Relaxed crystal structures

VOCl (Pmmn), relaxed in r2SCAN+U+rVV10:
{"group": "Pmmn", "origin": 2, "cell": {"a": 3.753, "b": 3.31, "c": 7.916}, "sites": [["V", "2b", 0.25, 0.75, 0.1166], ["O", "2a", 0.25, 0.25, 0.9543], ["Cl", "2a", 0.25, 0.25, 0.3314]]}

V(OH)2 (P-3m1), relaxed in r2SCAN+U+rVV10:
{"group": "P-3m1", "cell": {"a": 3.236, "c": 4.501}, "sites": [["V", "1a", 0, 0, 0], ["O", "2d", "1/3", "2/3", 0.2349], ["H", "2d", "1/3", "2/3", 0.4491]]}

V5O4F2 (P-3m1), relaxed in r2SCAN+U+rVV10:
{"group": "P-3m1", "cell": {"a": 3.167, "c": 13.265}, "sites": [["V", "1a", 0, 0, 0], ["O", "2d", "1/3", "2/3", 0.0867], ["V", "2d", "2/3", "1/3", 0.1736], ["O", "2c", 0, 0, 0.2608], ["V", "2d", "1/3", "2/3", 0.3451], ["F", "2d", "2/3", "1/3", 0.4209]]}

V5O4H(OH) (Cm), relaxed in r2SCAN+U+rVV10:
{"group": "Cm", "cell": {"a": 5.102, "b": 3.102, "c": 15.073, "beta": 98.08}, "sites": [["V", "2a", 0, 0, 0], ["V", "2a", 0.1492, 0, 0.5084], ["V", "2a", 0.3733, 0, 0.1691], ["V", "2a", 0.5998, 0, 0.8298], ["V", "2a", 0.774, 0, 0.3389], ["O", "2a", 0.0769, 0, 0.2571], ["O", "2a", 0.3026, 0, 0.9181], ["O", "2a", 0.4625, 0, 0.4261], ["O", "2a", 0.6883, 0, 0.0874], ["O", "2a", 0.9121, 0, 0.7551], ["H", "2a", 0.842, 0, 0.568], ["H", "2a", 0.8898, 0, 0.6905]]}

VO(OH) (P-1), relaxed in r2SCAN+U+rVV10:
{"group": "P-1", "cell": {"a": 3.054, "b": 4.936, "c": 5.226, "alpha": 68.13, "beta": 88.77, "gamma": 87.04}, "sites": [["V", "2i", 0.2437, 0.0041, 0.2629], ["O", "2i", 0.2412, 0.2196, 0.841], ["O", "2i", 0.2592, 0.7765, 0.6577], ["H", "2i", 0.247, 0.4409, 0.7665]]}

LiV2O3(OH) (P21/m), relaxed in r2SCAN+U+rVV10:
{"group": "P2_1/m", "cell": {"a": 5.154, "b": 2.952, "c": 9.405, "beta": 91.23}, "sites": [["Li", "2e", 0.2464, 0.25, 0.4999], ["V", "2e", 0.5823, 0.25, 0.751], ["V", "2e", 0.9071, 0.25, 0.2426], ["O", "2e", 0.2479, 0.25, 0.1319], ["O", "2e", 0.259, 0.25, 0.8632], ["O", "2e", 0.5762, 0.25, 0.3656], ["O", "2e", 0.9208, 0.25, 0.6396], ["H", "2e", 0.2523, 0.25, 0.0234]]}

LiV2O3(OH) (P21/m), relaxed in r2SCAN+U+rVV10:
{"group": "P2_1/m", "cell": {"a": 5.234, "b": 2.958, "c": 9.362, "beta": 90.93}, "sites": [["Li", "2e", 0.2566, 0.25, 0.4979], ["V", "2e", 0.5771, 0.25, 0.7529], ["V", "2e", 0.9126, 0.25, 0.2446], ["O", "2e", 0.2502, 0.25, 0.1329], ["O", "2e", 0.2564, 0.25, 0.8595], ["O", "2e", 0.5816, 0.25, 0.3644], ["O", "2e", 0.9112, 0.25, 0.6414], ["H", "2e", 0.2521, 0.25, 0.0248]]}

V(OH)2 (P-3m1), relaxed in HSE06+D3:
{"group": "P-3m1", "cell": {"a": 3.205, "c": 4.475}, "sites": [["V", "1a", 0, 0, 0], ["O", "2d", "1/3", "2/3", 0.2357], ["H", "2d", "1/3", "2/3", 0.4499]]}

V5O4F2 (P-3m1), relaxed in r2SCAN+rVV10:
{"group": "P-3m1", "cell": {"a": 3.166, "c": 12.975}, "sites": [["V", "1a", 0, 0, 0], ["O", "2d", "1/3", "2/3", 0.0862], ["V", "2d", "2/3", "1/3", 0.173], ["O", "2c", 0, 0, 0.2598], ["V", "2d", "1/3", "2/3", 0.3417], ["F", "2d", "2/3", "1/3", 0.4195]]}
